Relaxed structures: Fm-3m Co2FeAl(110) on Im-3m Fe(110)

1 cell of Co2FeAl(110) on 4 of Fe(110), with [1-10] along [1-10]; the film is strained by +1.2% and +1.2% in the plane and −1.3% along its normal. The learned potential PET-MAD placed the film on the substrate, for up to three pairs of terminations. DFT then relaxed up to 6 Å on each side of the interface, with the rest of the substrate held and the rest of the film rigid, and the same atoms of each slab alone.

The interface (6 Al, 12 Co and 30 Fe atoms), relaxed in r2SCAN+rVV10:
48
Lattice="-3.2966 2.3311 0 -3.2966 -4.6621 0 0 0 35.84" pbc="T T F"
Fe -2.473 -3.497 6.954
Fe -3.297 -1.166 6.954
Fe -0.824 -1.166 6.954
Fe -1.648 1.165 6.954
Fe -4.121 -2.331 8.973
Fe -1.648 -2.331 8.973
Fe -2.473 0 8.973
Fe 0 0 8.973
Fe -2.473 -3.497 10.991
Fe -3.297 -1.166 10.991
Fe -0.824 -1.166 10.991
Fe -1.648 1.166 10.991
Fe -3.296 -4.661 13.009
Fe -4.121 -2.331 13.004
Fe -1.649 -2.333 13.009
Fe -2.472 0 13.003
Fe -4.941 -3.491 15.024
Fe -2.472 -3.497 15.02
Fe -3.3 -1.171 15.024
Fe -0.824 -1.166 14.998
Fe -1.64 -2.319 16.991
Fe -2.473 0 17.049
Fe -0.009 -0.012 16.991
Fe -4.121 -2.331 17.096
Co -3.281 -1.142 19.015
Co -1.665 1.143 19.015
Al -2.473 -3.496 19.077
Fe -0.825 -1.165 19.077
Fe -4.121 -2.33 21.033
Co -1.648 -2.329 21.039
Al -2.473 0.001 21.048
Co -0.001 0 21.039
Co -4.943 -3.493 23.02
Al -2.473 -3.496 23.027
Co -3.3 -1.168 23.02
Fe -0.825 -1.165 23.023
Fe -4.122 -2.33 25.006
Co -1.649 -2.33 25.006
Al -2.473 0.001 25.006
Co -0.001 0.001 25.006
Al -2.473 -3.496 26.976
Co -3.297 -1.165 26.976
Fe -0.825 -1.165 26.976
Co -1.649 1.166 26.976
Fe -4.122 -2.33 28.945
Co -1.649 -2.33 28.945
Al -2.473 0.001 28.945
Co -0.001 0.001 28.945

The strained slab of Fm-3m Co2FeAl(110) alone (6 Al, 12 Co and 6 Fe atoms), relaxed in r2SCAN+rVV10:
24
Lattice="-3.2966 2.3311 0 -3.2966 -4.6621 0 0 0 23.04" pbc="T T F"
Al -2.474 -3.496 6.518
Co -3.296 -1.161 6.565
Fe -0.826 -1.165 6.645
Co -1.652 1.163 6.565
Fe -4.122 -2.33 8.52
Co -1.65 -2.33 8.537
Co -0.001 0.001 8.537
Al -2.474 0.001 8.556
Co -4.944 -3.492 10.522
Al -2.474 -3.496 10.528
Co -3.301 -1.168 10.522
Fe -0.826 -1.165 10.528
Fe -4.122 -2.33 12.505
Co -1.65 -2.33 12.505
Al -2.474 0.001 12.505
Co -0.001 0.001 12.505
Al -2.474 -3.496 14.474
Co -3.298 -1.164 14.474
Fe -0.826 -1.164 14.474
Co -1.65 1.167 14.474
Fe -4.122 -2.33 16.444
Co -1.65 -2.33 16.444
Al -2.474 0.001 16.444
Co -0.001 0.001 16.444
